Relaxed crystal structures

TcSi23O48 (P1), relaxed in r2SCAN:
{"group": "P1", "cell": {"a": 11.787, "b": 11.962, "c": 11.995, "alpha": 90.53, "beta": 88.71, "gamma": 89.95}, "sites": [["Tc", "1a", 0.0058, 0.1997, 0.37], ["Si", "1a", -0.0042, 0.811, 0.6293], ["Si", "1a", 0.821, -0.0009, 0.3631], ["Si", "1a", 0.1901, -0.0125, 0.6311], ["Si", "1a", 0.0091, 0.8111, 0.3693], ["Si", "1a", 0.0115, 0.1805, 0.6335], ["Si", "1a", 0.1978, -0.0244, 0.3832], ["Si", "1a", 0.8177, -0.0023, 0.6229], ["Si", "1a", 0.3715, -0.0025, 0.1844], ["Si", "1a", 0.63, 0.0094, 0.8122], ["Si", "1a", 0.3725, 0.8175, 0.0032], ["Si", "1a", 0.6328, 0.1847, 0.0018], ["Si", "1a", 0.3686, 0.0053, 0.8233], ["Si", "1a", 0.6399, -0.0012, 0.1746], ["Si", "1a", 0.3649, 0.183, 0.0079], ["Si", "1a", 0.6336, 0.8214, -0.0117], ["Si", "1a", 0.1814, 0.3731, 0.0168], ["Si", "1a", 0.8156, 0.6343, -0.0034], ["Si", "1a", 0.0042, 0.3689, 0.8231], ["Si", "1a", -0.0082, 0.6497, 0.1684], ["Si", "1a", 0.8105, 0.377, 0.0018], ["Si", "1a", 0.1847, 0.6344, -0.0034], ["Si", "1a", -0.0121, 0.3834, 0.1809], ["Si", "1a", 0.0101, 0.6198, 0.8089], ["O", "1a", 0.214, 0.5044, 0.0191], ["O", "1a", 0.7757, 0.507, 0.0183], ["O", "1a", 0.4986, 0.2105, 0.0002], ["O", "1a", 0.5042, 0.7844, 0.012], ["O", "1a", 0.0083, 0.25, 0.5167], ["O", "1a", -0.0001, 0.7758, 0.4989], ["O", "1a", -0.011, 0.5168, 0.1787], ["O", "1a", 0.0167, 0.4909, 0.7668], ["O", "1a", 0.5062, -0.0084, 0.2053], ["O", "1a", 0.4983, 0.0244, 0.782], ["O", "1a", 0.2443, -0.0362, 0.5085], ["O", "1a", 0.7828, -0.0011, 0.4932], ["O", "1a", -0.0298, 0.342, 0.3064], ["O", "1a", -0.0011, 0.6998, 0.703], ["O", "1a", 0.7112, -0.0122, 0.2868], ["O", "1a", 0.2913, -0.007, 0.7168], ["O", "1a", -0.0065, 0.7032, 0.291], ["O", "1a", 0.0119, 0.2732, 0.7297], ["O", "1a", 0.3055, -0.0023, 0.3023], ["O", "1a", 0.7048, 0.0108, 0.6989], ["O", "1a", 0.3004, 0.7046, -0.0056], ["O", "1a", 0.698, 0.3021, -0.0012], ["O", "1a", 0.2947, 0.2982, 0.0121], ["O", "1a", 0.7066, 0.7094, -0.0258], ["O", "1a", 0.1069, 0.0749, 0.3831], ["O", "1a", 0.8803, 0.8817, 0.6534], ["O", "1a", 0.8788, 0.1186, 0.3288], ["O", "1a", 0.1028, 0.8878, 0.6621], ["O", "1a", 0.91, 0.899, 0.3399], ["O", "1a", 0.1247, 0.1061, 0.6375], ["O", "1a", 0.1338, 0.8623, 0.3442], ["O", "1a", 0.9012, 0.1019, 0.6458], ["O", "1a", 0.3396, 0.1112, 0.1195], ["O", "1a", 0.6459, 0.8916, 0.8744], ["O", "1a", 0.3331, 0.8898, 0.1119], ["O", "1a", 0.6689, 0.1107, 0.893], ["O", "1a", 0.3564, 0.8915, 0.8932], ["O", "1a", 0.6647, 0.1168, 0.1133], ["O", "1a", 0.328, 0.1109, 0.8997], ["O", "1a", 0.6764, 0.897, 0.0916], ["O", "1a", 0.109, 0.3396, 0.1284], ["O", "1a", 0.9001, 0.6368, 0.8893], ["O", "1a", 0.1054, 0.3487, 0.9091], ["O", "1a", 0.8789, 0.6865, 0.1037], ["O", "1a", 0.8822, 0.3609, 0.8864], ["O", "1a", 0.1035, 0.6841, 0.0959], ["O", "1a", 0.8869, 0.337, 0.1041], ["O", "1a", 0.1231, 0.6481, 0.8781]]}

AgSi23O48 (P1), relaxed in r2SCAN:
{"group": "P1", "cell": {"a": 11.88, "b": 11.894, "c": 11.961, "alpha": 89.66, "beta": 90.44, "gamma": 89.74}, "sites": [["Ag", "1a", 0.0024, 0.1873, 0.3811], ["Si", "1a", 0.0005, 0.8117, 0.6263], ["Si", "1a", 0.8076, -0.0015, 0.3703], ["Si", "1a", 0.1823, -0.0041, 0.6245], ["Si", "1a", -0.0007, 0.8212, 0.3694], ["Si", "1a", -0.0065, 0.18, 0.6429], ["Si", "1a", 0.195, -0.0033, 0.3701], ["Si", "1a", 0.815, -0.0044, 0.6311], ["Si", "1a", 0.3668, -0.0084, 0.1768], ["Si", "1a", 0.6272, 0.0082, 0.8142], ["Si", "1a", 0.3698, 0.8174, -0.008], ["Si", "1a", 0.6345, 0.1809, 0.0035], ["Si", "1a", 0.3688, 0.01, 0.8149], ["Si", "1a", 0.6333, -0.0105, 0.1789], ["Si", "1a", 0.3689, 0.1834, 0.0068], ["Si", "1a", 0.6294, 0.8157, -0.0032], ["Si", "1a", 0.1883, 0.3752, 0.0182], ["Si", "1a", 0.8162, 0.6322, -0.0052], ["Si", "1a", 0.0013, 0.3672, 0.8291], ["Si", "1a", 0.0013, 0.6522, 0.1692], ["Si", "1a", 0.817, 0.3709, 0.0117], ["Si", "1a", 0.1849, 0.6333, -0.003], ["Si", "1a", 0.0038, 0.3836, 0.1868], ["Si", "1a", -0.0003, 0.618, 0.8082], ["O", "1a", 0.2227, 0.506, 0.0268], ["O", "1a", 0.7832, 0.5025, 0.0173], ["O", "1a", 0.5017, 0.2109, 0.0043], ["O", "1a", 0.4994, 0.781, 0.011], ["O", "1a", -0.0402, 0.2503, 0.531], ["O", "1a", 0.0163, 0.7777, 0.4966], ["O", "1a", 0.0039, 0.5185, 0.1903], ["O", "1a", -0.0029, 0.4886, 0.7676], ["O", "1a", 0.5, -0.0169, 0.1986], ["O", "1a", 0.4976, 0.0245, 0.7751], ["O", "1a", 0.2288, -0.0247, 0.4998], ["O", "1a", 0.7824, 0.0189, 0.5013], ["O", "1a", 0.0006, 0.3489, 0.3181], ["O", "1a", 0.0014, 0.6995, 0.7011], ["O", "1a", 0.6921, -0.013, 0.3003], ["O", "1a", 0.2871, 0.0103, 0.7079], ["O", "1a", 0.0025, 0.7159, 0.2866], ["O", "1a", 0.0129, 0.2687, 0.7402], ["O", "1a", 0.3048, -0.0213, 0.2948], ["O", "1a", 0.7024, -0.0044, 0.7042], ["O", "1a", 0.2965, 0.7058, -0.0193], ["O", "1a", 0.7055, 0.2953, 0.0106], ["O", "1a", 0.2999, 0.2996, 0.009], ["O", "1a", 0.7024, 0.7036, -0.0192], ["O", "1a", 0.1542, 0.1253, 0.3457], ["O", "1a", 0.8816, 0.8768, 0.6421], ["O", "1a", 0.8729, 0.1041, 0.3134], ["O", "1a", 0.1039, 0.8922, 0.6639], ["O", "1a", 0.879, 0.8834, 0.3578], ["O", "1a", 0.1082, 0.1101, 0.6217], ["O", "1a", 0.0974, 0.9086, 0.3361], ["O", "1a", 0.8952, 0.0938, 0.6782], ["O", "1a", 0.3382, 0.1109, 0.1174], ["O", "1a", 0.6413, 0.8951, 0.888], ["O", "1a", 0.3267, 0.8901, 0.0971], ["O", "1a", 0.6651, 0.1151, 0.8891], ["O", "1a", 0.3565, 0.8912, 0.8792], ["O", "1a", 0.6645, 0.1029, 0.1111], ["O", "1a", 0.3347, 0.1124, 0.8966], ["O", "1a", 0.6728, 0.8817, 0.1069], ["O", "1a", 0.1172, 0.3386, 0.1274], ["O", "1a", 0.8892, 0.6434, 0.882], ["O", "1a", 0.1103, 0.3592, 0.9091], ["O", "1a", 0.8881, 0.6818, 0.099], ["O", "1a", 0.8874, 0.3484, 0.8992], ["O", "1a", 0.1113, 0.6855, 0.0978], ["O", "1a", 0.8947, 0.3389, 0.1192], ["O", "1a", 0.1116, 0.6373, 0.8829]]}

VSi23O48 (P1), relaxed in r2SCAN:
{"group": "P1", "cell": {"a": 11.83, "b": 11.968, "c": 11.986, "alpha": 90.3, "beta": 90.29, "gamma": 89.6}, "sites": [["V", "1a", -0.0047, 0.1927, 0.3713], ["Si", "1a", 0.001, 0.8137, 0.6281], ["Si", "1a", 0.8118, -0.0012, 0.3717], ["Si", "1a", 0.1834, -0.0023, 0.6274], ["Si", "1a", 0.0036, 0.816, 0.3706], ["Si", "1a", -0.0069, 0.1806, 0.636], ["Si", "1a", 0.1899, -0.0063, 0.3717], ["Si", "1a", 0.8142, -0.0031, 0.6311], ["Si", "1a", 0.367, 0.0018, 0.1799], ["Si", "1a", 0.6295, 0.001, 0.8172], ["Si", "1a", 0.3666, 0.8222, -0.0022], ["Si", "1a", 0.6374, 0.1795, 0.0033], ["Si", "1a", 0.3679, 0.0072, 0.818], ["Si", "1a", 0.6342, -0.0042, 0.1803], ["Si", "1a", 0.3709, 0.186, 0.0039], ["Si", "1a", 0.629, 0.8165, -0.0019], ["Si", "1a", 0.1904, 0.3769, 0.001], ["Si", "1a", 0.8139, 0.6304, -0.0035], ["Si", "1a", 0.0045, 0.371, 0.8203], ["Si", "1a", 0, 0.6418, 0.1755], ["Si", "1a", 0.8196, 0.3699, 0.0069], ["Si", "1a", 0.1832, 0.6353, -0.0017], ["Si", "1a", 0.0063, 0.3786, 0.1802], ["Si", "1a", -0.0025, 0.6261, 0.812], ["O", "1a", 0.222, 0.507, 0.0167], ["O", "1a", 0.7817, 0.4996, 0.0007], ["O", "1a", 0.5046, 0.2109, -0.0009], ["O", "1a", 0.4974, 0.787, 0.013], ["O", "1a", -0.0347, 0.2272, 0.5121], ["O", "1a", 0.0135, 0.7767, 0.4989], ["O", "1a", 0.0117, 0.5108, 0.2015], ["O", "1a", -0.0097, 0.4967, 0.7735], ["O", "1a", 0.5006, -0.0087, 0.204], ["O", "1a", 0.4986, 0.018, 0.7827], ["O", "1a", 0.2272, -0.0184, 0.501], ["O", "1a", 0.779, 0.0124, 0.5017], ["O", "1a", 0.0198, 0.3181, 0.2991], ["O", "1a", 0.0003, 0.7036, 0.7035], ["O", "1a", 0.6987, -0.0111, 0.2981], ["O", "1a", 0.2913, 0.0064, 0.7078], ["O", "1a", -0.0026, 0.708, 0.2916], ["O", "1a", 0.002, 0.2854, 0.7181], ["O", "1a", 0.3014, -0.0023, 0.2963], ["O", "1a", 0.7019, -0.0047, 0.7048], ["O", "1a", 0.294, 0.7103, -0.0091], ["O", "1a", 0.7095, 0.2926, 0.0018], ["O", "1a", 0.3041, 0.3032, 0.0027], ["O", "1a", 0.6991, 0.7018, -0.0081], ["O", "1a", 0.117, 0.1067, 0.3534], ["O", "1a", 0.8834, 0.8809, 0.6457], ["O", "1a", 0.8798, 0.1085, 0.3306], ["O", "1a", 0.106, 0.8929, 0.6632], ["O", "1a", 0.8895, 0.8891, 0.3543], ["O", "1a", 0.1109, 0.112, 0.6366], ["O", "1a", 0.1132, 0.8877, 0.3365], ["O", "1a", 0.8918, 0.0995, 0.6735], ["O", "1a", 0.3412, 0.1186, 0.1167], ["O", "1a", 0.6463, 0.8854, 0.8841], ["O", "1a", 0.3267, 0.8982, 0.1024], ["O", "1a", 0.6698, 0.1043, 0.8952], ["O", "1a", 0.3494, 0.8916, 0.8839], ["O", "1a", 0.6649, 0.1105, 0.1162], ["O", "1a", 0.3334, 0.1121, 0.8967], ["O", "1a", 0.6714, 0.8905, 0.1034], ["O", "1a", 0.1092, 0.3385, 0.1014], ["O", "1a", 0.8883, 0.6566, 0.887], ["O", "1a", 0.1246, 0.3591, 0.884], ["O", "1a", 0.8843, 0.6652, 0.1071], ["O", "1a", 0.9022, 0.3417, 0.9037], ["O", "1a", 0.1072, 0.6791, 0.1017], ["O", "1a", 0.8868, 0.3464, 0.1225], ["O", "1a", 0.1115, 0.6455, 0.8839]]}

CrSi23O48 (P1), relaxed in r2SCAN:
{"group": "P1", "cell": {"a": 11.842, "b": 11.948, "c": 11.961, "alpha": 90.31, "beta": 89.95, "gamma": 90.03}, "sites": [["Cr", "1a", 0, 0.1882, 0.3706], ["Si", "1a", -0.0014, 0.8127, 0.6282], ["Si", "1a", 0.8136, -0.0032, 0.3705], ["Si", "1a", 0.1831, -0.0041, 0.6303], ["Si", "1a", -0.0009, 0.817, 0.3702], ["Si", "1a", -0.0027, 0.1775, 0.6371], ["Si", "1a", 0.1879, -0.0026, 0.3733], ["Si", "1a", 0.8155, -0.0042, 0.6309], ["Si", "1a", 0.3668, -0.0022, 0.1816], ["Si", "1a", 0.6295, 0.0024, 0.8167], ["Si", "1a", 0.3692, 0.817, -0.0007], ["Si", "1a", 0.6326, 0.1815, 0.002], ["Si", "1a", 0.3679, 0.0018, 0.8187], ["Si", "1a", 0.6332, -0.0016, 0.1815], ["Si", "1a", 0.3666, 0.1815, 0.004], ["Si", "1a", 0.6312, 0.8182, -0.0008], ["Si", "1a", 0.1847, 0.3713, 0.003], ["Si", "1a", 0.816, 0.632, -0.0023], ["Si", "1a", 0.0004, 0.3688, 0.8199], ["Si", "1a", 0.0004, 0.6393, 0.1765], ["Si", "1a", 0.8144, 0.3715, 0.0034], ["Si", "1a", 0.1843, 0.631, -0.0032], ["Si", "1a", -0.0004, 0.3767, 0.1813], ["Si", "1a", 0.0008, 0.6259, 0.8126], ["O", "1a", 0.218, 0.5017, 0.0164], ["O", "1a", 0.7801, 0.5018, -0.0052], ["O", "1a", 0.4995, 0.2098, -0.0026], ["O", "1a", 0.5003, 0.7846, 0.0137], ["O", "1a", -0.0277, 0.2185, 0.511], ["O", "1a", 0.0145, 0.7782, 0.4984], ["O", "1a", 0.012, 0.5085, 0.205], ["O", "1a", -0.0107, 0.496, 0.7766], ["O", "1a", 0.5, -0.0094, 0.2075], ["O", "1a", 0.4985, 0.016, 0.7833], ["O", "1a", 0.223, -0.021, 0.5022], ["O", "1a", 0.7838, 0.0159, 0.5011], ["O", "1a", 0.0009, 0.3157, 0.3007], ["O", "1a", -0.0001, 0.7014, 0.7023], ["O", "1a", 0.6993, -0.0043, 0.2985], ["O", "1a", 0.2929, -0.0015, 0.7078], ["O", "1a", 0.0029, 0.7086, 0.2911], ["O", "1a", 0.0003, 0.2865, 0.7146], ["O", "1a", 0.2996, -0.0077, 0.2978], ["O", "1a", 0.7019, -0.0029, 0.7036], ["O", "1a", 0.2977, 0.7035, -0.006], ["O", "1a", 0.7021, 0.2967, 0.0015], ["O", "1a", 0.2973, 0.2968, 0.0033], ["O", "1a", 0.7036, 0.7056, -0.0077], ["O", "1a", 0.1305, 0.1198, 0.3583], ["O", "1a", 0.8794, 0.8769, 0.6444], ["O", "1a", 0.8935, 0.0969, 0.324], ["O", "1a", 0.101, 0.894, 0.6665], ["O", "1a", 0.8787, 0.8787, 0.3555], ["O", "1a", 0.1168, 0.1132, 0.6436], ["O", "1a", 0.1, 0.901, 0.3355], ["O", "1a", 0.8971, 0.0946, 0.6761], ["O", "1a", 0.3394, 0.1137, 0.1178], ["O", "1a", 0.648, 0.8879, 0.8852], ["O", "1a", 0.329, 0.8929, 0.1043], ["O", "1a", 0.6678, 0.1076, 0.8936], ["O", "1a", 0.3511, 0.8857, 0.8851], ["O", "1a", 0.6604, 0.1131, 0.1152], ["O", "1a", 0.3302, 0.106, 0.8972], ["O", "1a", 0.6714, 0.8929, 0.1052], ["O", "1a", 0.1044, 0.3338, 0.1056], ["O", "1a", 0.8958, 0.6605, 0.8919], ["O", "1a", 0.1177, 0.3532, 0.8868], ["O", "1a", 0.8827, 0.661, 0.1121], ["O", "1a", 0.8948, 0.3381, 0.8994], ["O", "1a", 0.105, 0.6756, 0.0977], ["O", "1a", 0.8817, 0.3501, 0.1187], ["O", "1a", 0.118, 0.6442, 0.8795]]}

ReSi23O48 (P1), relaxed in r2SCAN:
{"group": "P1", "cell": {"a": 11.776, "b": 11.993, "c": 11.933, "alpha": 90.11, "beta": 87.97, "gamma": 89.65}, "sites": [["Re", "1a", -0.0082, 0.1852, 0.3687], ["Si", "1a", 0, 0.8144, 0.633], ["Si", "1a", 0.8147, -0.0089, 0.3605], ["Si", "1a", 0.1953, -0.0148, 0.6311], ["Si", "1a", 0.0055, 0.8062, 0.3721], ["Si", "1a", 0.0217, 0.1844, 0.629], ["Si", "1a", 0.1885, -0.0248, 0.3835], ["Si", "1a", 0.8241, 0.0075, 0.6212], ["Si", "1a", 0.364, -0.0015, 0.1825], ["Si", "1a", 0.6387, 0.0033, 0.8154], ["Si", "1a", 0.3669, 0.8192, 0.0027], ["Si", "1a", 0.6334, 0.181, 0.0052], ["Si", "1a", 0.3712, 0.0036, 0.8206], ["Si", "1a", 0.6297, -0.0041, 0.1803], ["Si", "1a", 0.367, 0.183, -0.0011], ["Si", "1a", 0.6329, 0.8183, -0.0112], ["Si", "1a", 0.1833, 0.3728, 0.0148], ["Si", "1a", 0.8127, 0.6289, 0.0052], ["Si", "1a", 0.006, 0.3701, 0.8209], ["Si", "1a", -0.0104, 0.6404, 0.1765], ["Si", "1a", 0.8133, 0.3715, 0.0026], ["Si", "1a", 0.1832, 0.6326, -0.0018], ["Si", "1a", -0.0095, 0.3754, 0.1829], ["Si", "1a", 0.007, 0.6219, 0.8135], ["O", "1a", 0.217, 0.5032, 0.0168], ["O", "1a", 0.7763, 0.5003, 0.022], ["O", "1a", 0.5001, 0.2113, 0.0048], ["O", "1a", 0.4999, 0.7889, -0.0101], ["O", "1a", 0.0303, 0.2471, 0.5083], ["O", "1a", 0.0059, 0.7751, 0.5033], ["O", "1a", -0.0134, 0.5081, 0.1922], ["O", "1a", 0.0143, 0.4945, 0.7688], ["O", "1a", 0.496, 0.0007, 0.2145], ["O", "1a", 0.5055, 0.0011, 0.7894], ["O", "1a", 0.2432, -0.0407, 0.5046], ["O", "1a", 0.7855, 0.0091, 0.492], ["O", "1a", -0.0337, 0.3263, 0.3079], ["O", "1a", -0.0062, 0.7049, 0.7096], ["O", "1a", 0.7004, -0.0201, 0.2924], ["O", "1a", 0.3036, -0.0105, 0.708], ["O", "1a", -0.0057, 0.6955, 0.2984], ["O", "1a", 0.0204, 0.2791, 0.7238], ["O", "1a", 0.2865, 0.0107, 0.295], ["O", "1a", 0.711, 0.0161, 0.6998], ["O", "1a", 0.2966, 0.7057, -0.0038], ["O", "1a", 0.7019, 0.2959, 0.0026], ["O", "1a", 0.2964, 0.2978, 0.0063], ["O", "1a", 0.7012, 0.7027, -0.0118], ["O", "1a", 0.0895, 0.0676, 0.4045], ["O", "1a", 0.8879, 0.892, 0.6507], ["O", "1a", 0.8821, 0.0998, 0.3061], ["O", "1a", 0.1102, 0.8848, 0.6669], ["O", "1a", 0.8981, 0.8852, 0.3443], ["O", "1a", 0.1299, 0.1032, 0.6446], ["O", "1a", 0.1257, 0.8647, 0.3392], ["O", "1a", 0.906, 0.1121, 0.642], ["O", "1a", 0.3331, 0.1017, 0.1023], ["O", "1a", 0.6707, 0.8882, 0.8778], ["O", "1a", 0.3385, 0.8814, 0.121], ["O", "1a", 0.6671, 0.1076, 0.8953], ["O", "1a", 0.3348, 0.9018, 0.9022], ["O", "1a", 0.6634, 0.1109, 0.1166], ["O", "1a", 0.3402, 0.1208, 0.8823], ["O", "1a", 0.6587, 0.8911, 0.099], ["O", "1a", 0.1134, 0.3389, 0.1294], ["O", "1a", 0.8974, 0.6376, 0.8968], ["O", "1a", 0.1052, 0.3506, 0.909], ["O", "1a", 0.8754, 0.6766, 0.1141], ["O", "1a", 0.8833, 0.3567, 0.8846], ["O", "1a", 0.0999, 0.675, 0.1005], ["O", "1a", 0.8918, 0.3317, 0.1036], ["O", "1a", 0.1208, 0.6489, 0.8806]]}

CuSi23O48 (P1), relaxed in r2SCAN:
{"group": "P1", "cell": {"a": 11.859, "b": 11.934, "c": 11.945, "alpha": 90.13, "beta": 90.16, "gamma": 90}, "sites": [["Cu", "1a", -0.0004, 0.1897, 0.3719], ["Si", "1a", -0.0009, 0.8133, 0.6282], ["Si", "1a", 0.8143, -0.0014, 0.3704], ["Si", "1a", 0.1825, -0.0037, 0.628], ["Si", "1a", -0.0019, 0.8179, 0.37], ["Si", "1a", -0.0043, 0.1769, 0.6373], ["Si", "1a", 0.1859, -0.0015, 0.3707], ["Si", "1a", 0.816, -0.0043, 0.6312], ["Si", "1a", 0.3667, -0.0033, 0.1805], ["Si", "1a", 0.6307, 0.0025, 0.816], ["Si", "1a", 0.3684, 0.8168, -0.0031], ["Si", "1a", 0.6327, 0.1815, 0.0009], ["Si", "1a", 0.3672, 0.0023, 0.8166], ["Si", "1a", 0.6323, -0.0032, 0.1819], ["Si", "1a", 0.3674, 0.182, 0.0021], ["Si", "1a", 0.6321, 0.8176, -0.0013], ["Si", "1a", 0.1848, 0.3703, 0.0069], ["Si", "1a", 0.8162, 0.6318, -0.0021], ["Si", "1a", -0.0003, 0.3683, 0.8209], ["Si", "1a", 0.0011, 0.6422, 0.1758], ["Si", "1a", 0.8156, 0.3702, 0.0057], ["Si", "1a", 0.1844, 0.6315, -0.0016], ["Si", "1a", 0.0011, 0.3758, 0.1835], ["Si", "1a", 0, 0.6248, 0.812], ["O", "1a", 0.2173, 0.5013, 0.0133], ["O", "1a", 0.7829, 0.5013, 0.01], ["O", "1a", 0.5001, 0.211, 0.002], ["O", "1a", 0.5003, 0.786, 0.0016], ["O", "1a", -0.0397, 0.2203, 0.5138], ["O", "1a", 0.0164, 0.7799, 0.4983], ["O", "1a", 0.0026, 0.5096, 0.1993], ["O", "1a", -0.0013, 0.495, 0.7741], ["O", "1a", 0.4994, -0.0045, 0.2092], ["O", "1a", 0.4987, 0.0061, 0.7836], ["O", "1a", 0.2207, -0.0227, 0.4997], ["O", "1a", 0.7863, 0.0189, 0.5011], ["O", "1a", 0.0003, 0.3268, 0.3092], ["O", "1a", 0.0005, 0.7016, 0.7022], ["O", "1a", 0.6991, -0.0029, 0.299], ["O", "1a", 0.2933, 0.0008, 0.7043], ["O", "1a", 0.0015, 0.7084, 0.2923], ["O", "1a", 0.0018, 0.2841, 0.7171], ["O", "1a", 0.2975, -0.0074, 0.2955], ["O", "1a", 0.7015, -0.0033, 0.7021], ["O", "1a", 0.2987, 0.7023, -0.0083], ["O", "1a", 0.7027, 0.2965, 0.0041], ["O", "1a", 0.298, 0.2972, 0.0034], ["O", "1a", 0.7026, 0.7036, -0.0081], ["O", "1a", 0.1347, 0.1243, 0.3567], ["O", "1a", 0.8792, 0.8762, 0.6435], ["O", "1a", 0.893, 0.0968, 0.3178], ["O", "1a", 0.1009, 0.8951, 0.6673], ["O", "1a", 0.8773, 0.879, 0.3568], ["O", "1a", 0.1159, 0.1138, 0.6379], ["O", "1a", 0.0968, 0.9034, 0.3324], ["O", "1a", 0.8984, 0.0923, 0.68], ["O", "1a", 0.3361, 0.1092, 0.1118], ["O", "1a", 0.6583, 0.8926, 0.8897], ["O", "1a", 0.334, 0.8876, 0.107], ["O", "1a", 0.6633, 0.1132, 0.8877], ["O", "1a", 0.3411, 0.8899, 0.8866], ["O", "1a", 0.6635, 0.107, 0.1098], ["O", "1a", 0.3354, 0.1113, 0.8907], ["O", "1a", 0.6658, 0.8861, 0.1109], ["O", "1a", 0.1121, 0.3359, 0.1159], ["O", "1a", 0.8889, 0.6513, 0.8855], ["O", "1a", 0.1112, 0.3472, 0.8955], ["O", "1a", 0.8888, 0.6726, 0.1054], ["O", "1a", 0.888, 0.3452, 0.8941], ["O", "1a", 0.1119, 0.6746, 0.1046], ["O", "1a", 0.8896, 0.3382, 0.1149], ["O", "1a", 0.112, 0.6493, 0.8852]]}

CuSi23O48 (P1), relaxed in r2SCAN0:
{"group": "P1", "cell": {"a": 11.792, "b": 11.937, "c": 11.973, "alpha": 90.25, "beta": 89.78, "gamma": 90.15}, "sites": [["Cu", "1a", 0.0049, 0.179, 0.3829], ["Si", "1a", -0.0017, 0.8114, 0.6277], ["Si", "1a", 0.8127, -0.0015, 0.3713], ["Si", "1a", 0.1864, -0.0066, 0.6301], ["Si", "1a", -0.0008, 0.8183, 0.3718], ["Si", "1a", 0.0037, 0.1793, 0.638], ["Si", "1a", 0.1928, -0.0035, 0.3754], ["Si", "1a", 0.8163, -0.004, 0.6295], ["Si", "1a", 0.3677, -0.0053, 0.1816], ["Si", "1a", 0.63, 0.0072, 0.8168], ["Si", "1a", 0.3725, 0.8159, -0.0004], ["Si", "1a", 0.63, 0.1835, 0.0035], ["Si", "1a", 0.3698, 0.0018, 0.8192], ["Si", "1a", 0.6349, -0.0012, 0.1804], ["Si", "1a", 0.364, 0.1791, 0.0057], ["Si", "1a", 0.6331, 0.821, -0.0019], ["Si", "1a", 0.1833, 0.3717, 0.0119], ["Si", "1a", 0.8167, 0.634, -0.0035], ["Si", "1a", -0.0025, 0.3696, 0.8225], ["Si", "1a", 0.0002, 0.6466, 0.1741], ["Si", "1a", 0.8083, 0.3765, -0.0009], ["Si", "1a", 0.1872, 0.6306, -0.0037], ["Si", "1a", -0.0053, 0.3852, 0.1759], ["Si", "1a", 0.0046, 0.6224, 0.8103], ["O", "1a", 0.2208, 0.5011, 0.0126], ["O", "1a", 0.7755, 0.5062, 0.0109], ["O", "1a", 0.4966, 0.2101, 0.0032], ["O", "1a", 0.5035, 0.7834, 0.0127], ["O", "1a", -0.0078, 0.2367, 0.518], ["O", "1a", 0.0068, 0.7748, 0.4985], ["O", "1a", -0.0018, 0.5149, 0.2027], ["O", "1a", 0.0058, 0.4935, 0.771], ["O", "1a", 0.5014, -0.0078, 0.2038], ["O", "1a", 0.4995, 0.0176, 0.7815], ["O", "1a", 0.2299, -0.0181, 0.5036], ["O", "1a", 0.7785, 0.0073, 0.5014], ["O", "1a", -0.0333, 0.3253, 0.2979], ["O", "1a", 0.0005, 0.7018, 0.7039], ["O", "1a", 0.7003, -0.0046, 0.2965], ["O", "1a", 0.2932, -0.0056, 0.7108], ["O", "1a", 0.0026, 0.7132, 0.2888], ["O", "1a", 0.0067, 0.278, 0.7277], ["O", "1a", 0.3032, -0.0129, 0.2981], ["O", "1a", 0.7063, 0.0011, 0.7072], ["O", "1a", 0.3002, 0.7032, -0.0085], ["O", "1a", 0.698, 0.2998, 0.0042], ["O", "1a", 0.2913, 0.2923, 0.0055], ["O", "1a", 0.7081, 0.7111, -0.0143], ["O", "1a", 0.1366, 0.1165, 0.3538], ["O", "1a", 0.8822, 0.8794, 0.6478], ["O", "1a", 0.886, 0.1044, 0.3315], ["O", "1a", 0.1045, 0.8896, 0.6598], ["O", "1a", 0.8824, 0.8838, 0.3536], ["O", "1a", 0.1187, 0.1083, 0.6468], ["O", "1a", 0.105, 0.8979, 0.3443], ["O", "1a", 0.8985, 0.0975, 0.6636], ["O", "1a", 0.3359, 0.1082, 0.1164], ["O", "1a", 0.6475, 0.8949, 0.8876], ["O", "1a", 0.3325, 0.8887, 0.1056], ["O", "1a", 0.6637, 0.1138, 0.893], ["O", "1a", 0.3559, 0.8876, 0.8881], ["O", "1a", 0.6619, 0.1125, 0.1128], ["O", "1a", 0.3327, 0.1061, 0.8968], ["O", "1a", 0.6724, 0.893, 0.1049], ["O", "1a", 0.1135, 0.3448, 0.1258], ["O", "1a", 0.8947, 0.6442, 0.887], ["O", "1a", 0.099, 0.3509, 0.9095], ["O", "1a", 0.8883, 0.6737, 0.1038], ["O", "1a", 0.8776, 0.356, 0.8857], ["O", "1a", 0.111, 0.672, 0.1003], ["O", "1a", 0.8908, 0.3449, 0.102], ["O", "1a", 0.1168, 0.6464, 0.8828]]}
